Relaxed crystal structures

LiMg3ScO5 (R3m), relaxed in r2SCAN:
{"group": "R3m", "cell": {"a": 3.052, "c": 37.054}, "sites": [["Sc", "3a", 0, 0, 0.003], ["Li", "3a", 0, 0, 0.4133], ["Mg", "3a", 0, 0, 0.1984], ["Mg", "3a", 0, 0, 0.5971], ["Mg", "3a", 0, 0, 0.7998], ["O", "3a", 0, 0, 0.1049], ["O", "3a", 0, 0, 0.3005], ["O", "3a", 0, 0, 0.5038], ["O", "3a", 0, 0, 0.6952], ["O", "3a", 0, 0, 0.9024]]}
